Relaxed structures from a DFT study of Sn on Ga's site at the threading edge (a-type) dislocation in GaN (P63mc)

They can include metastable forms and reference structures, such as a clean host or a free molecule. Learned potentials proposed many of the starting structures, and made any amorphous part.

The defect in the dipole's cell (Ga339N340Sn, charge -1), relaxed in r2SCAN:
680
Lattice="27.1054 0 -0.0001 1.511 27.6512 -0.0001 0 0 10.3674" pbc="T T T"
Ga 19.521 1.534 0.004
Ga 16.186 1.606 0.003
Ga 22.864 1.597 0.003
Ga 12.812 1.777 0.003
Ga 26.257 1.764 0.003
Ga 2.561 1.944 0.002
Ga 9.422 1.955 0.002
Ga 17.884 4.284 0.002
Ga 21.162 4.273 0.002
Ga 14.593 4.384 0
Ga 24.466 4.353 0
Ga 4.123 4.741 0.003
Ga 7.866 4.758 0.004
Ga 19.523 7.011 0.002
Ga 22.718 7.034 0.001
Ga 16.337 7.073 0.001
Ga 1.946 7.357 -0.001
Ga 10.043 7.404 -0.001
Ga 17.976 9.808 0.003
Ga 21.074 9.775 0.003
Ga 14.913 9.943 0.003
Ga 24.163 9.853 0.004
Ga 27.193 10.047 0.003
Ga 11.897 10.13 0.003
Ga 19.52 12.548 0.002
Ga 22.579 12.571 0.002
Ga 16.498 12.695 0.001
Ga 25.587 12.768 0.001
Ga 13.502 12.893 0.002
Ga 1.445 13.055 0.001
Ga 10.528 13.122 0.002
Ga 4.452 13.264 0.001
Ga 7.515 13.285 0.002
Ga 15.075 15.657 0
Ga 26.985 15.761 0
Ga 12.079 15.859 0.003
Ga 2.898 15.97 0.003
Ga 9.047 16.012 0.004
Ga 5.97 16.053 0.003
Ga 16.713 18.401 0
Ga 25.347 18.463 0.001
Ga 13.69 18.599 0.001
Ga 1.282 18.677 0.001
Ga 10.619 18.743 0.003
Ga 4.383 18.792 0.003
Ga 7.507 18.813 0.003
Ga 9.111 21.541 0
Ga 5.898 21.557 0
Ga 17.363 23.903 -0.001
Ga 24.709 23.925 -0.001
Ga 14.072 24.086 0.001
Ga 28.019 24.111 0
Ga 4.221 24.249 0
Ga 10.783 24.233 0
Ga 7.506 24.289 0
Ga 19.341 26.464 0.004
Ga 22.726 26.467 0.004
Ga 15.916 26.676 0.003
Ga 26.166 26.682 0.003
Ga 2.459 26.855 0.001
Ga 12.538 26.85 0.001
Ga 5.84 27.002 0
Ga 9.171 27.001 0
N 17.978 9.816 1.949
N 21.077 9.781 1.948
N 24.169 9.861 1.947
N 11.879 10.145 1.948
N 27.21 10.056 1.946
N 3.036 10.377 1.927
N 8.943 10.419 1.927
N 5.989 10.651 1.904
N 19.526 12.564 1.937
N 22.572 12.585 1.937
N 16.504 12.705 1.943
N 25.581 12.777 1.94
N 13.509 12.913 1.947
N 1.437 13.065 1.939
N 10.533 13.134 1.941
N 4.439 13.292 1.932
N 7.527 13.313 1.933
N 21.037 15.299 1.917
N 18.046 15.431 1.93
N 24.023 15.475 1.929
N 15.08 15.68 1.944
N 26.978 15.779 1.94
N 12.086 15.876 1.944
N 2.889 15.987 1.941
N 9.058 16.029 1.943
N 5.971 16.066 1.942
N 19.57 18.114 1.9
N 22.49 18.132 1.899
N 16.683 18.434 1.938
N 25.374 18.493 1.937
N 13.677 18.617 1.944
N 1.293 18.692 1.942
N 4.388 18.799 1.946
N 7.51 18.819 1.947
N 10.618 18.755 1.947
N 18.57 21.157 1.929
N 23.483 21.18 1.927
N 15.469 21.299 1.943
N 26.602 21.342 1.942
N 19.522 1.525 1.971
N 16.185 1.589 1.97
N 22.866 1.576 1.97
N 26.261 1.736 1.967
N 12.808 1.755 1.968
N 2.567 1.921 1.969
N 9.416 1.935 1.969
N 5.995 2.098 1.976
N 17.882 4.276 1.964
N 21.165 4.262 1.964
N 24.475 4.338 1.964
N 14.585 4.374 1.965
N 0.734 4.503 1.966
N 11.239 4.542 1.967
N 4.17 4.715 1.974
N 7.817 4.734 1.975
N 19.525 7.009 1.957
N 22.733 7.031 1.957
N 16.324 7.074 1.958
N 25.955 7.148 1.957
N 13.122 7.214 1.959
N 2.093 7.365 1.955
N 9.892 7.416 1.956
N 5.212 7.799 1.954
N 6.781 7.81 1.955
N 14.908 9.954 1.95
N 12.301 21.448 1.951
N 2.693 21.485 1.951
N 9.109 21.539 1.954
N 5.903 21.553 1.953
N 17.463 23.893 1.976
N 24.608 23.91 1.975
N 14.101 24.072 1.963
N 27.992 24.092 1.962
N 4.214 24.231 1.961
N 10.792 24.218 1.961
N 7.507 24.276 1.961
N 19.34 26.459 1.978
N 22.726 26.459 1.978
N 15.917 26.648 1.967
N 26.165 26.649 1.967
N 2.459 26.826 1.965
N 12.538 26.826 1.965
N 5.837 26.978 1.967
N 9.174 26.978 1.967
N 21.031 23.665 2.162
Ga 19.915 19.95 2.471
Ga 22.142 19.968 2.469
Ga 17.845 0.665 2.596
Ga 21.199 0.664 2.596
Ga 14.463 0.831 2.597
Ga 24.595 0.829 2.597
Ga 0.896 1.008 2.596
Ga 11.078 1.011 2.596
Ga 4.311 1.179 2.593
Ga 7.678 1.18 2.593
Ga 16.216 3.434 2.596
Ga 19.521 3.371 2.596
Ga 22.833 3.42 2.596
Ga 12.879 3.592 2.596
Ga 26.189 3.57 2.596
Ga 2.485 3.758 2.599
Ga 9.497 3.775 2.599
Ga 5.995 3.974 2.599
Ga 17.91 6.118 2.596
Ga 21.135 6.103 2.596
Ga 14.687 6.216 2.595
Ga 24.373 6.177 2.595
Ga 0.529 6.337 2.594
Ga 11.45 6.38 2.594
Ga 3.818 6.536 2.595
Ga 8.176 6.557 2.596
Ga 19.52 8.847 2.597
Ga 16.404 8.915 2.598
Ga 22.649 8.869 2.597
Ga 25.756 8.983 2.598
Ga 13.326 9.057 2.598
Ga 1.699 9.19 2.599
Ga 10.293 9.247 2.6
Ga 4.611 9.555 2.593
Ga 7.379 9.571 2.593
Ga 21.057 11.611 2.594
Ga 17.981 11.65 2.595
Ga 24.13 11.694 2.595
Ga 14.947 11.799 2.596
Ga 27.15 11.898 2.594
Ga 11.947 11.996 2.595
Ga 3.007 12.197 2.595
Ga 8.974 12.24 2.595
Ga 5.989 12.406 2.595
Ga 19.513 14.384 2.589
Ga 22.573 14.406 2.589
Ga 16.501 14.541 2.591
Ga 25.581 14.61 2.59
Ga 13.524 14.762 2.593
Ga 1.439 14.897 2.593
Ga 10.529 14.966 2.594
Ga 4.448 15.096 2.596
Ga 7.508 15.117 2.596
Ga 21.036 17.103 2.568
Ga 18.058 17.255 2.582
Ga 24.013 17.298 2.582
Ga 15.125 17.529 2.591
Ga 26.942 17.618 2.591
Ga 12.111 17.715 2.593
Ga 2.866 17.811 2.594
Ga 5.954 17.888 2.594
Ga 9.051 17.853 2.594
Ga 16.967 20.265 2.579
Ga 25.096 20.316 2.578
Ga 1.13 20.518 2.585
Ga 13.846 20.452 2.584
Ga 4.314 20.627 2.589
Ga 7.504 20.649 2.591
Ga 10.685 20.586 2.589
Ga 19.128 22.922 2.617
Ga 22.937 22.942 2.616
Ga 15.728 23.121 2.584
Ga 26.351 23.159 2.584
Ga 2.582 23.314 2.589
Ga 12.413 23.281 2.589
Ga 5.87 23.386 2.591
Ga 9.138 23.374 2.591
Ga 21.032 25.557 2.627
Ga 17.582 25.723 2.59
Ga 24.49 25.736 2.59
Ga 14.19 25.903 2.592
Ga 27.902 25.919 2.592
Ga 4.176 26.069 2.591
Ga 7.506 26.118 2.591
Ga 10.828 26.059 2.591
N 17.913 6.125 4.55
N 21.129 6.112 4.549
N 14.711 6.218 4.548
N 24.349 6.184 4.548
N 0.448 6.329 4.544
N 11.534 6.368 4.545
N 3.562 6.495 4.524
N 8.438 6.515 4.525
N 19.517 8.842 4.541
N 16.405 8.905 4.541
N 22.643 8.863 4.541
N 13.343 9.042 4.54
N 25.741 8.972 4.538
N 1.662 9.17 4.534
N 10.334 9.224 4.536
N 4.54 9.54 4.505
N 7.454 9.556 4.505
N 17.97 11.632 4.535
N 21.057 11.596 4.533
N 24.139 11.676 4.533
N 14.94 11.781 4.538
N 27.157 11.882 4.535
N 11.943 11.975 4.538
N 3.005 12.192 4.526
N 8.979 12.233 4.527
N 5.99 12.37 4.515
N 19.5 14.352 4.521
N 22.588 14.374 4.52
N 16.494 14.526 4.53
N 25.59 14.598 4.529
N 13.515 14.742 4.537
N 1.447 14.885 4.532
N 10.522 14.954 4.535
N 4.455 15.079 4.53
N 7.501 15.1 4.531
N 21.039 17.021 4.486
N 18.083 17.248 4.512
N 23.992 17.292 4.511
N 15.14 17.511 4.535
N 26.929 17.606 4.533
N 12.114 17.702 4.539
N 2.863 17.801 4.536
N 9.047 17.843 4.539
N 5.952 17.88 4.538
N 20.243 19.864 4.526
N 21.817 19.876 4.525
N 17.108 20.246 4.534
N 24.959 20.301 4.533
N 13.887 20.445 4.545
N 28.195 20.516 4.543
N 4.303 20.629 4.545
N 10.694 20.585 4.546
N 7.502 20.65 4.545
N 15.743 23.127 4.549
N 26.338 23.169 4.547
N 17.841 0.7 4.565
N 21.203 0.701 4.565
N 14.462 0.859 4.56
N 24.595 0.861 4.56
N 0.895 1.038 4.559
N 11.078 1.036 4.56
N 4.316 1.212 4.563
N 7.673 1.211 4.564
N 19.52 3.393 4.558
N 22.832 3.444 4.557
N 16.216 3.455 4.557
N 12.886 3.609 4.557
N 26.181 3.592 4.556
N 2.473 3.773 4.563
N 9.51 3.787 4.564
N 5.996 4.034 4.575
N 19.164 22.944 4.583
N 22.905 22.965 4.581
N 2.577 23.329 4.551
N 12.417 23.291 4.552
N 5.869 23.399 4.551
N 9.137 23.385 4.551
N 21.033 25.609 4.605
N 17.587 25.755 4.557
N 24.486 25.772 4.556
N 14.191 25.926 4.557
N 27.9 25.947 4.556
N 4.179 26.096 4.557
N 7.505 26.138 4.556
N 10.824 26.082 4.557
Ga 4.885 7.717 5.089
Ga 7.111 7.732 5.09
Ga 19.521 1.544 5.189
Ga 16.187 1.611 5.188
Ga 22.863 1.601 5.188
Ga 12.815 1.773 5.186
Ga 26.253 1.76 5.186
Ga 2.559 1.941 5.185
Ga 9.424 1.952 5.185
Ga 5.995 2.128 5.182
Ga 17.883 4.287 5.186
Ga 21.162 4.276 5.186
Ga 14.593 4.385 5.184
Ga 24.466 4.354 5.184
Ga 0.712 4.514 5.181
Ga 11.262 4.548 5.181
Ga 4.122 4.74 5.187
Ga 7.866 4.757 5.187
Ga 19.523 7.012 5.185
Ga 22.719 7.035 5.185
Ga 16.337 7.074 5.185
Ga 25.909 7.149 5.183
Ga 13.169 7.21 5.182
Ga 1.946 7.356 5.183
Ga 10.044 7.403 5.183
Ga 17.976 9.809 5.187
Ga 21.074 9.775 5.187
Ga 14.913 9.944 5.187
Ga 24.164 9.854 5.187
Ga 27.193 10.048 5.187
Ga 11.897 10.131 5.187
Ga 3.012 10.377 5.182
Ga 8.97 10.416 5.182
Ga 5.99 10.575 5.171
Ga 19.52 12.549 5.186
Ga 22.579 12.572 5.186
Ga 16.499 12.696 5.185
Ga 25.587 12.769 5.184
Ga 13.503 12.896 5.185
Ga 1.444 13.057 5.184
Ga 10.528 13.123 5.186
Ga 4.452 13.265 5.185
Ga 7.515 13.285 5.186
Ga 21.038 15.268 5.18
Ga 18.054 15.43 5.181
Ga 24.018 15.475 5.181
Ga 15.079 15.664 5.183
Ga 26.981 15.768 5.183
Ga 12.081 15.861 5.187
Ga 2.896 15.972 5.186
Ga 9.047 16.013 5.188
Ga 5.97 16.054 5.187
Ga 19.649 18.107 5.174
Ga 22.415 18.125 5.174
Ga 16.728 18.417 5.181
Ga 25.333 18.48 5.181
Ga 13.697 18.604 5.185
Ga 1.275 18.682 5.186
Ga 10.622 18.745 5.187
Ga 4.38 18.794 5.186
Ga 7.507 18.814 5.187
Ga 18.833 21.109 5.17
Ga 23.226 21.133 5.169
Ga 15.56 21.287 5.179
Ga 26.515 21.334 5.179
Ga 12.329 21.447 5.182
Ga 2.664 21.488 5.182
Ga 9.114 21.542 5.184
Ga 5.895 21.558 5.184
Ga 21.033 23.708 5.191
Ga 17.486 23.906 5.171
Ga 24.586 23.926 5.171
Ga 14.121 24.081 5.18
Ga 27.971 24.106 5.18
Ga 4.208 24.247 5.183
Ga 10.797 24.231 5.183
Ga 7.506 24.288 5.183
Ga 19.337 26.492 5.201
Ga 22.73 26.495 5.201
Ga 15.929 26.666 5.188
Ga 26.153 26.672 5.188
Ga 2.452 26.849 5.185
Ga 12.545 26.844 5.185
Ga 5.838 27 5.184
Ga 9.173 26.998 5.184
N 17.883 4.275 7.148
N 21.165 4.261 7.148
N 24.475 4.338 7.148
N 14.585 4.373 7.149
N 0.734 4.503 7.15
N 19.525 7.008 7.141
N 22.732 7.031 7.141
N 16.325 7.073 7.142
N 25.955 7.147 7.141
N 13.122 7.214 7.143
N 2.093 7.365 7.139
N 9.892 7.416 7.14
N 5.212 7.799 7.138
N 6.781 7.81 7.139
N 17.978 9.816 7.132
N 21.077 9.781 7.131
N 24.169 9.861 7.131
N 14.908 9.954 7.134
N 11.879 10.144 7.132
N 27.21 10.056 7.129
N 3.036 10.377 7.11
N 8.943 10.419 7.111
N 5.989 10.651 7.087
N 19.526 12.563 7.121
N 22.573 12.585 7.12
N 16.504 12.705 7.126
N 25.581 12.776 7.124
N 13.509 12.912 7.13
N 1.437 13.065 7.122
N 10.533 13.133 7.125
N 4.439 13.292 7.116
N 7.527 13.313 7.116
N 21.037 15.299 7.101
N 18.046 15.431 7.114
N 24.023 15.475 7.113
N 15.079 15.678 7.126
N 26.978 15.777 7.123
N 12.085 15.876 7.128
N 2.889 15.986 7.124
N 9.057 16.028 7.126
N 5.971 16.066 7.126
N 19.571 18.116 7.087
N 22.488 18.134 7.087
N 16.681 18.431 7.117
N 25.377 18.489 7.115
N 13.676 18.616 7.127
N 1.294 18.691 7.125
N 4.388 18.799 7.129
N 7.51 18.819 7.131
N 10.618 18.754 7.13
N 18.557 21.125 7.084
N 23.496 21.148 7.085
N 15.467 21.297 7.129
N 26.604 21.34 7.128
N 12.3 21.448 7.134
N 2.694 21.484 7.134
N 9.109 21.539 7.137
N 5.904 21.552 7.136
N 17.433 23.904 7.116
N 24.638 23.921 7.115
N 14.097 24.072 7.137
N 27.996 24.092 7.137
N 4.216 24.232 7.142
N 10.79 24.219 7.142
N 7.507 24.276 7.143
N 2.46 26.826 7.148
N 12.537 26.826 7.148
N 19.522 1.52 7.155
N 16.187 1.587 7.154
N 22.864 1.574 7.154
N 26.262 1.737 7.15
N 12.808 1.755 7.151
N 2.567 1.921 7.152
N 9.416 1.935 7.152
N 5.995 2.098 7.159
N 11.239 4.542 7.151
N 4.17 4.715 7.158
N 7.817 4.734 7.159
N 21.033 23.626 7.168
N 19.331 26.452 7.169
N 22.735 26.452 7.169
N 15.914 26.648 7.151
N 26.168 26.649 7.151
N 5.837 26.978 7.15
N 9.174 26.978 7.15
Ga 19.914 19.953 7.672
Ga 22.142 19.97 7.671
Ga 17.846 0.658 7.787
Ga 21.198 0.657 7.787
Ga 14.462 0.831 7.78
Ga 24.596 0.829 7.78
Ga 0.896 1.009 7.779
Ga 11.078 1.011 7.779
Ga 4.311 1.179 7.776
Ga 7.678 1.181 7.776
Ga 16.217 3.432 7.78
Ga 19.521 3.368 7.781
Ga 22.832 3.418 7.78
Ga 12.879 3.592 7.779
Ga 26.189 3.571 7.779
Ga 2.485 3.758 7.783
Ga 9.497 3.775 7.783
Ga 5.995 3.974 7.783
Ga 17.91 6.117 7.78
Ga 21.135 6.102 7.78
Ga 14.688 6.215 7.779
Ga 24.373 6.177 7.779
Ga 0.529 6.337 7.778
Ga 11.45 6.38 7.778
Ga 3.818 6.536 7.779
Ga 8.176 6.557 7.78
Ga 19.52 8.847 7.781
Ga 16.404 8.915 7.782
Ga 22.649 8.868 7.781
Ga 25.756 8.983 7.782
Ga 13.326 9.057 7.782
Ga 1.699 9.189 7.783
Ga 10.293 9.247 7.783
Ga 4.611 9.555 7.776
Ga 7.379 9.571 7.776
Ga 17.981 11.65 7.779
Ga 21.057 11.611 7.778
Ga 24.13 11.693 7.779
Ga 14.947 11.798 7.779
Ga 27.15 11.898 7.778
Ga 11.947 11.995 7.779
Ga 3.008 12.197 7.778
Ga 8.974 12.239 7.779
Ga 5.989 12.406 7.778
Ga 19.513 14.384 7.773
Ga 22.573 14.405 7.772
Ga 16.501 14.54 7.775
Ga 25.581 14.61 7.774
Ga 13.523 14.761 7.776
Ga 1.44 14.896 7.776
Ga 10.529 14.966 7.778
Ga 4.448 15.096 7.78
Ga 7.508 15.117 7.78
Ga 21.036 17.102 7.753
Ga 18.058 17.255 7.766
Ga 24.014 17.298 7.765
Ga 15.124 17.526 7.773
Ga 26.944 17.615 7.773
Ga 12.11 17.714 7.776
Ga 2.867 17.81 7.777
Ga 5.954 17.888 7.778
Ga 9.051 17.853 7.778
Ga 16.959 20.255 7.767
Ga 25.105 20.306 7.767
Ga 13.842 20.45 7.768
Ga 1.134 20.516 7.769
Ga 4.316 20.627 7.773
Ga 7.504 20.648 7.774
Ga 10.683 20.586 7.773
Ga 19.033 22.9 7.756
Ga 23.031 22.922 7.755
Ga 15.714 23.123 7.768
Ga 26.366 23.161 7.767
Ga 2.585 23.314 7.769
Ga 12.409 23.281 7.769
Ga 5.871 23.386 7.773
Ga 9.137 23.374 7.773
Ga 21.032 25.518 7.784
Ga 17.572 25.718 7.783
Ga 24.5 25.731 7.783
Ga 14.187 25.902 7.776
Ga 27.905 25.919 7.776
Ga 4.177 26.069 7.775
Ga 7.506 26.118 7.774
Ga 10.827 26.059 7.775
N 14.455 0.866 9.743
N 24.602 0.869 9.742
N 0.899 1.043 9.743
N 11.074 1.04 9.743
N 4.317 1.214 9.747
N 7.672 1.214 9.747
N 19.52 3.387 9.743
N 22.832 3.442 9.741
N 16.216 3.453 9.741
N 12.884 3.612 9.74
N 26.183 3.595 9.74
N 2.474 3.776 9.747
N 9.509 3.789 9.747
N 17.914 6.123 9.733
N 21.128 6.11 9.733
N 14.711 6.217 9.732
N 24.349 6.183 9.731
N 0.449 6.33 9.727
N 11.534 6.369 9.728
N 3.562 6.496 9.708
N 8.438 6.515 9.709
N 19.517 8.841 9.725
N 16.405 8.904 9.725
N 22.643 8.862 9.724
N 13.343 9.041 9.724
N 25.741 8.971 9.722
N 1.662 9.17 9.718
N 10.333 9.224 9.72
N 4.54 9.54 9.688
N 7.454 9.556 9.689
N 17.97 11.631 9.718
N 21.057 11.595 9.717
N 24.139 11.674 9.717
N 14.94 11.78 9.721
N 27.157 11.881 9.718
N 11.942 11.974 9.722
N 3.006 12.19 9.709
N 8.979 12.232 9.711
N 5.99 12.369 9.698
N 19.5 14.35 9.704
N 22.588 14.372 9.704
N 16.493 14.524 9.714
N 25.591 14.596 9.712
N 13.512 14.737 9.721
N 1.45 14.881 9.715
N 10.52 14.952 9.719
N 4.457 15.077 9.713
N 7.501 15.099 9.714
N 21.038 17.018 9.67
N 18.08 17.245 9.696
N 23.995 17.289 9.695
N 15.129 17.499 9.718
N 26.941 17.593 9.715
N 12.108 17.698 9.722
N 2.868 17.797 9.72
N 9.045 17.841 9.722
N 5.953 17.878 9.721
N 20.232 19.87 9.718
N 21.828 19.881 9.717
N 17.065 20.212 9.724
N 25.002 20.267 9.723
N 13.867 20.437 9.727
N 28.214 20.508 9.726
N 4.309 20.627 9.728
N 7.502 20.649 9.729
N 10.686 20.582 9.729
N 18.777 22.881 9.652
N 23.287 22.909 9.651
N 15.641 23.13 9.733
N 26.438 23.172 9.731
N 2.607 23.329 9.732
N 12.385 23.291 9.733
N 5.875 23.399 9.733
N 9.13 23.384 9.734
N 17.558 25.756 9.749
N 24.515 25.774 9.749
N 14.176 25.931 9.741
N 27.915 25.953 9.74
N 4.184 26.098 9.74
N 7.505 26.139 9.739
N 10.819 26.084 9.741
N 17.838 0.689 9.753
N 21.205 0.69 9.752
N 5.996 4.036 9.759
N 21.033 25.579 9.755
Ga 4.885 7.717 10.273
Ga 7.111 7.732 10.274
Ga 18.761 21.111 10.349
Ga 23.296 21.138 10.347
Sn 21.032 23.367 10.317
Ga 5.995 2.13 10.366
Ga 0.713 4.516 10.365
Ga 11.261 4.55 10.364
Ga 25.909 7.148 10.366
Ga 13.169 7.21 10.366
Ga 3.013 10.376 10.366
Ga 8.97 10.416 10.366
Ga 5.991 10.575 10.354
Ga 21.038 15.267 10.364
Ga 18.054 15.428 10.364
Ga 24.018 15.473 10.364
Ga 19.647 18.108 10.353
Ga 22.416 18.126 10.353
Ga 15.533 21.285 10.356
Ga 26.541 21.332 10.356
Ga 12.318 21.446 10.365
Ga 2.675 21.488 10.365
